Relaxed structures: Ibam Ti6Ge5(110) on P4/mmm CoPt(101)

1 cell of Ti6Ge5(110) on 4 of CoPt(101), with [001] along [010]; the film is strained by +2.7% and −1.7% in the plane and +0.1% along its normal. The learned potential PET-MAD placed the film on the substrate, for up to three pairs of terminations. DFT then relaxed up to 6 Å on each side of the interface, with the rest of the substrate held and the rest of the film rigid, and the same atoms of each slab alone.

The interface (24 Co, 20 Ge, 24 Pt and 24 Ti atoms), relaxed in r2SCAN+rVV10:
92
Lattice="-5.3438 0 0 -2.6719 -9.1459 0 0 0 40.32" pbc="T T F"
Co -5.344 -7.806 7.061
Co -2.672 -7.806 7.061
Pt -6.68 -5.519 7.061
Pt -4.008 -5.519 7.061
Co -5.344 -3.233 7.061
Co -2.672 -3.233 7.061
Pt -4.008 -0.946 7.061
Pt -1.336 -0.946 7.061
Pt -6.68 -8.531 9.229
Pt -4.008 -8.531 9.229
Co -5.344 -6.245 9.229
Co -2.672 -6.245 9.229
Pt -4.008 -3.958 9.229
Pt -1.336 -3.958 9.229
Co -5.344 -1.671 9.229
Co -2.672 -1.671 9.229
Pt -6.68 -6.97 11.398
Pt -4.008 -6.97 11.398
Co -5.344 -4.683 11.398
Co -2.672 -4.683 11.398
Pt -4.008 -2.397 11.398
Pt -1.336 -2.397 11.398
Co -5.344 -0.11 11.398
Co -2.672 -0.11 11.398
Pt -4.014 -0.84 13.532
Co -5.306 -7.72 13.561
Co -2.697 -7.72 13.559
Pt -6.668 -5.442 13.566
Pt -3.998 -5.408 13.552
Co -5.345 -3.151 13.563
Co -2.673 -3.15 13.559
Pt -1.343 -0.865 13.594
Pt -6.668 -8.396 15.674
Co -2.721 -6.154 15.698
Co -5.307 -6.145 15.704
Pt -1.361 -3.87 15.714
Co -5.228 -1.598 15.679
Co -2.789 -1.597 15.687
Pt -3.996 -8.465 15.801
Pt -4.031 -3.873 15.778
Pt -1.331 -2.101 17.687
Pt -6.705 -6.882 17.848
Co -5.376 -4.559 17.917
Co -2.659 -4.564 17.917
Co -5.174 -0.023 17.888
Co -2.837 -0.018 17.885
Pt -4.033 -6.803 17.996
Pt -3.998 -2.444 18.318
Ge -1.345 -0.621 19.708
Ge -6.69 -5.477 19.859
Ti -1.364 -3.094 19.945
Ti -5.351 -7.646 20.11
Ti -2.694 -7.644 20.11
Ti -4.023 -4.797 20.297
Ti -4.022 -1.283 20.502
Ge -6.693 -8.386 22.217
Ge -5.317 -3.14 22.18
Ge -2.729 -3.143 22.184
Ti -1.351 -0.62 22.201
Ge -4.02 -6.738 22.252
Ti -6.692 -5.612 22.445
Ti -4.024 -1.311 23.633
Ti -4.021 -4.811 24.065
Ti -5.351 -7.647 24.406
Ti -2.688 -7.649 24.405
Ti -1.346 -3.155 24.466
Ge -1.347 -0.691 24.711
Ge -6.695 -5.538 25.175
Ge -4.022 -2.777 25.609
Ge -4.021 -0.034 26.008
Ge -4.021 -6.417 26.438
Ge -1.347 -2.136 26.991
Ti -4.02 -8.819 27.107
Ti -5.357 -4.305 27.192
Ti -2.685 -4.302 27.193
Ti -6.692 -7.108 27.557
Ti -4.021 -1.525 27.978
Ti -4.001 -6.394 29.172
Ge -6.706 -5.131 29.311
Ge -5.334 -8.881 29.389
Ge -2.7 -8.874 29.396
Ge -4.025 -3.555 29.451
Ti -1.347 -2.239 29.495
Ti -6.661 -7.154 30.846
Ti -4.031 -1.409 31.144
Ti -5.425 -4.383 31.511
Ti -2.672 -4.397 31.542
Ti -4.024 -8.945 31.716
Ge -4.066 -6.487 31.86
Ge -1.378 -2.256 32.086
Ge -6.746 -8.708 32.934
Ge -1.832 -6.261 33.312

The strained slab of Ibam Ti6Ge5(110) alone (20 Ge and 24 Ti atoms), relaxed in r2SCAN+rVV10:
44
Lattice="-5.3438 0 0 -2.6719 -9.1459 0 0 0 26.88" pbc="T T F"
Ge -1.327 -0.592 6.516
Ge -6.675 -5.465 6.653
Ti -1.342 -3.025 7.06
Ti -5.325 -7.598 7.185
Ti -2.69 -7.583 7.187
Ti -4.014 -4.806 7.592
Ti -4.02 -1.314 7.626
Ti -1.334 -0.561 9.193
Ge -6.683 -8.365 9.262
Ge -4.012 -6.748 9.336
Ge -5.328 -3.116 9.251
Ge -2.7 -3.114 9.25
Ti -6.688 -5.568 9.436
Ti -4.016 -1.294 10.676
Ti -4.014 -4.793 11.1
Ti -5.345 -7.639 11.473
Ti -2.678 -7.64 11.471
Ti -1.339 -3.138 11.55
Ge -1.341 -0.678 11.728
Ge -6.686 -5.526 12.224
Ge -4.013 -2.765 12.658
Ge -4.013 -0.022 13.057
Ge -4.012 -6.405 13.486
Ge -1.338 -2.124 14.039
Ti -4.011 -8.808 14.155
Ti -5.348 -4.294 14.241
Ti -2.676 -4.291 14.241
Ti -6.683 -7.096 14.605
Ti -4.012 -1.514 15.027
Ti -3.992 -6.383 16.22
Ge -5.325 -8.87 16.438
Ge -2.691 -8.863 16.444
Ge -6.698 -5.12 16.36
Ge -4.016 -3.543 16.5
Ti -1.338 -2.228 16.543
Ti -6.652 -7.142 17.894
Ti -4.022 -1.398 18.192
Ti -5.416 -4.372 18.559
Ti -2.663 -4.386 18.59
Ti -4.015 -8.934 18.764
Ge -4.057 -6.475 18.908
Ge -1.369 -2.244 19.134
Ge -6.738 -8.697 19.982
Ge -7.167 -6.249 20.36

The interface (24 Co, 20 Ge, 24 Pt and 24 Ti atoms), relaxed in r2SCAN+rVV10:
92
Lattice="-5.3438 0 0 -2.6719 -9.1459 0 0 0 40.32" pbc="T T F"
Co -5.344 -7.806 7.154
Co -2.672 -7.806 7.154
Pt -6.68 -5.519 7.154
Pt -4.008 -5.519 7.154
Co -5.344 -3.233 7.154
Co -2.672 -3.233 7.154
Pt -4.008 -0.946 7.154
Pt -1.336 -0.946 7.154
Pt -6.68 -8.531 9.323
Pt -4.008 -8.531 9.323
Co -5.344 -6.245 9.323
Co -2.672 -6.245 9.323
Pt -4.008 -3.958 9.323
Pt -1.336 -3.958 9.323
Co -5.344 -1.671 9.323
Co -2.672 -1.671 9.323
Pt -6.68 -6.97 11.491
Pt -4.008 -6.97 11.491
Co -5.344 -4.683 11.491
Co -2.672 -4.683 11.491
Pt -4.008 -2.397 11.491
Pt -1.336 -2.397 11.491
Co -5.344 -0.11 11.491
Co -2.672 -0.11 11.491
Co -5.335 -7.757 13.649
Pt -6.682 -5.372 13.603
Pt -4.01 -5.443 13.648
Co -2.686 -7.754 13.653
Co -5.319 -3.163 13.686
Co -2.701 -3.162 13.682
Pt -4.013 -0.887 13.657
Pt -1.341 -0.893 13.692
Co -5.464 -6.254 15.64
Co -2.559 -6.252 15.643
Pt -6.685 -8.535 15.819
Pt -4.014 -8.519 15.888
Pt -4.016 -4.011 15.912
Pt -1.343 -3.862 15.881
Co -5.331 -1.664 15.867
Co -2.693 -1.664 15.869
Pt -4.014 -6.485 17.677
Pt -6.687 -6.894 17.915
Co -5.238 -0.139 18.008
Co -2.791 -0.138 18.018
Co -5.465 -4.561 18.116
Co -2.561 -4.561 18.117
Pt -4.013 -2.462 18.092
Pt -1.341 -2.281 18.278
Ge -4.013 -8.031 19.405
Ge -6.682 -5.535 20.021
Ge -4.011 -1.217 20.18
Ti -6.687 -7.984 20.294
Ti -5.356 -3.378 20.416
Ti -2.665 -3.378 20.419
Ti -1.34 -0.724 20.983
Ti -4.011 -6.167 21.052
Ti -6.692 -5.562 22.531
Ge -5.337 -8.08 22.626
Ge -2.687 -8.085 22.628
Ge -4.011 -4.098 22.596
Ge -1.338 -2.654 22.678
Ti -4.008 -1.371 22.805
Ti -4.013 -6.228 24.018
Ti -1.342 -0.625 24.444
Ti -5.347 -3.465 24.83
Ti -2.676 -3.465 24.828
Ti -6.682 -8.091 24.918
Ge -6.684 -5.632 25.034
Ge -4.013 -1.35 25.584
Ge -4.012 -7.735 26.017
Ge -4.012 -4.992 26.417
Ge -1.339 -2.229 26.846
Ge -6.681 -7.093 27.399
Ti -6.682 -4.631 27.515
Ti -5.347 -0.114 27.601
Ti -2.675 -0.117 27.601
Ti -4.012 -2.984 27.97
Ti -4.01 -6.456 28.394
Ti -1.337 -2.221 29.59
Ge -4.012 -1.017 29.704
Ge -4.013 -8.534 29.786
Ge -5.356 -4.665 29.842
Ge -2.665 -4.665 29.841
Ti -6.683 -7.191 29.895
Ti -4.012 -6.504 31.466
Ti -4.011 -2.925 31.467
Ti -5.329 -0.177 31.844
Ti -2.696 -0.179 31.845
Ti -6.684 -4.739 32.196
Ge -1.335 -2.258 32.307
Ge -6.685 -7.229 32.5
Ge -4.012 -4.713 33.218

The strained slab of Ibam Ti6Ge5(110) alone (20 Ge and 24 Ti atoms), relaxed in r2SCAN+rVV10:
44
Lattice="-5.3438 0 0 -2.6719 -9.1459 0 0 0 28" pbc="T T F"
Ge -4.013 -8.088 6.912
Ge -6.691 -5.584 7.68
Ge -4.013 -1.392 7.901
Ti -6.681 -8.058 7.988
Ti -5.37 -3.485 8.328
Ti -2.656 -3.484 8.338
Ti -4.012 -6.356 8.767
Ti -1.339 -0.709 8.756
Ti -6.688 -5.612 10.308
Ge -2.664 -8.15 10.373
Ge -5.362 -8.147 10.37
Ge -4.014 -4.261 10.402
Ge -1.336 -2.65 10.485
Ti -4.01 -1.461 10.617
Ti -4.015 -6.345 11.817
Ti -1.345 -0.679 12.242
Ti -5.347 -3.539 12.615
Ti -2.676 -3.539 12.612
Ti -6.682 -8.165 12.702
Ge -6.684 -5.706 12.818
Ge -4.013 -1.424 13.368
Ge -4.012 -7.809 13.802
Ge -4.011 -5.066 14.201
Ge -1.339 -2.303 14.63
Ge -6.681 -7.168 15.183
Ti -6.682 -4.705 15.3
Ti -5.347 -0.188 15.385
Ti -2.675 -0.191 15.385
Ti -4.011 -3.058 15.755
Ti -4.01 -6.53 16.178
Ti -1.337 -2.295 17.374
Ge -4.012 -1.091 17.489
Ge -4.013 -8.608 17.57
Ge -5.356 -4.74 17.626
Ge -2.664 -4.739 17.625
Ti -6.682 -7.265 17.68
Ti -4.012 -6.578 19.25
Ti -4.011 -2.999 19.252
Ti -5.329 -0.251 19.628
Ti -2.696 -0.253 19.629
Ti -6.684 -4.813 19.98
Ge -1.335 -2.332 20.091
Ge -6.685 -7.303 20.284
Ge -4.011 -4.787 21.002

The interface (24 Co, 20 Ge, 24 Pt and 24 Ti atoms), relaxed in r2SCAN+rVV10:
92
Lattice="-5.3438 0 0 -2.6719 -9.1459 0 0 0 40.32" pbc="T T F"
Co -5.344 -7.806 7.342
Co -2.672 -7.806 7.342
Pt -6.68 -5.519 7.342
Pt -4.008 -5.519 7.342
Co -5.344 -3.233 7.342
Co -2.672 -3.233 7.342
Pt -4.008 -0.946 7.342
Pt -1.336 -0.946 7.342
Pt -6.68 -8.531 9.511
Pt -4.008 -8.531 9.511
Co -5.344 -6.245 9.511
Co -2.672 -6.245 9.511
Pt -4.008 -3.958 9.511
Pt -1.336 -3.958 9.511
Co -5.344 -1.671 9.511
Co -2.672 -1.671 9.511
Pt -6.68 -6.97 11.679
Pt -4.008 -6.97 11.679
Co -5.344 -4.683 11.679
Co -2.672 -4.683 11.679
Pt -4.008 -2.397 11.679
Pt -1.336 -2.397 11.679
Co -5.344 -0.11 11.679
Co -2.672 -0.11 11.679
Co -5.372 -7.724 13.822
Co -2.665 -7.733 13.811
Pt -6.689 -5.414 13.846
Pt -4.012 -5.412 13.837
Co -5.361 -3.153 13.842
Co -2.667 -3.15 13.849
Pt -1.342 -0.872 13.843
Pt -4.012 -0.89 13.85
Pt -4.031 -8.412 15.936
Co -5.302 -6.15 15.948
Pt -6.707 -8.492 15.979
Co -2.698 -6.151 15.968
Pt -1.338 -3.851 16.045
Pt -4.033 -3.817 16.008
Co -5.39 -1.606 16.046
Co -2.659 -1.604 16.099
Pt -6.615 -6.814 18.031
Co -0.184 -0.165 18.014
Co -2.739 -4.557 18.064
Co -2.564 -0.125 18.086
Pt -3.993 -6.9 18.188
Co -5.348 -4.596 18.244
Pt -4.087 -2.252 18.36
Pt -1.427 -2.432 18.586
Ge -6.766 -8.569 19.719
Ge -2.482 -5.894 19.951
Ge -4.389 -3.685 20.392
Ge -4.184 -8.392 20.458
Ti -5.152 -6.129 20.619
Ti -2.926 -1.468 20.73
Ti -5.617 -1.358 20.764
Ti -1.714 -4.035 21.457
Ti -7.361 -7.538 21.868
Ti -4.513 -3.323 22.977
Ge -1.762 -1.931 23.046
Ge -4.43 -0.57 23.121
Ge -5.854 -5.868 23.16
Ge -3.274 -5.798 23.151
Ti -4.482 -8.318 23.264
Ti -1.851 -4.022 24.516
Ti -7.175 -7.619 24.956
Ti -3.167 -1.275 25.32
Ti -0.496 -1.274 25.318
Ti -4.502 -5.901 25.408
Ge -4.504 -3.442 25.523
Ge -4.505 -8.305 26.073
Ge -1.832 -5.544 26.507
Ge -1.831 -2.801 26.906
Ge -4.502 -0.038 27.335
Ge -4.501 -4.903 27.889
Ti -4.502 -2.441 28.005
Ti -5.834 -7.082 28.079
Ti -3.171 -7.083 28.08
Ti -1.828 -0.777 28.441
Ti -1.83 -4.289 28.875
Ti -4.502 -0.018 30.103
Ge -4.505 -7.976 30.2
Ge -7.174 -6.358 30.284
Ge -5.858 -2.466 30.303
Ge -3.145 -2.462 30.303
Ti -4.498 -5.013 30.397
Ti -1.834 -4.279 31.892
Ti -1.828 -0.756 31.929
Ti -5.822 -7.154 32.357
Ti -3.183 -7.153 32.353
Ti -4.504 -2.568 32.506
Ge -4.504 -0.117 32.952
Ge -4.499 -5.009 33.069

The strained slab of Ibam Ti6Ge5(110) alone (20 Ge and 24 Ti atoms), relaxed in r2SCAN+rVV10:
44
Lattice="-5.3438 0 0 -2.6719 -9.1459 0 0 0 26.88" pbc="T T F"
Ge -7.671 -8.458 6.517
Ge -1.926 -6.029 6.872
Ge -4.623 -3.3 7.686
Ge -4.637 -8.213 7.857
Ti -4.549 -5.75 8.082
Ti -3.304 -1.185 8.302
Ti -0.553 -1.139 8.252
Ti -1.9 -4.21 8.665
Ti -7.233 -7.575 8.973
Ti -4.554 -3.37 10.314
Ge -1.899 -2.026 10.342
Ge -5.881 -5.861 10.42
Ge -3.254 -5.861 10.425
Ge -4.591 -0.454 10.502
Ti -4.57 -8.348 10.603
Ti -1.896 -4.066 11.829
Ti -7.246 -7.625 12.261
Ti -3.237 -1.281 12.625
Ti -0.567 -1.28 12.623
Ti -4.572 -5.907 12.713
Ge -4.574 -3.448 12.828
Ge -4.576 -8.311 13.378
Ge -1.902 -5.55 13.812
Ge -1.902 -2.807 14.211
Ge -4.573 -0.044 14.64
Ge -4.571 -4.909 15.193
Ti -4.572 -2.447 15.31
Ti -5.905 -7.088 15.384
Ti -3.241 -7.089 15.385
Ti -1.899 -0.784 15.746
Ti -1.901 -4.295 16.18
Ti -4.573 -0.024 17.408
Ge -4.575 -7.982 17.505
Ge -1.9 -6.364 17.589
Ge -5.928 -2.472 17.608
Ge -3.216 -2.468 17.608
Ti -4.569 -5.019 17.702
Ti -1.905 -4.285 19.197
Ti -1.898 -0.762 19.234
Ti -5.893 -7.16 19.662
Ti -3.254 -7.159 19.659
Ti -4.574 -2.574 19.811
Ge -4.575 -0.123 20.257
Ge -4.57 -5.015 20.374
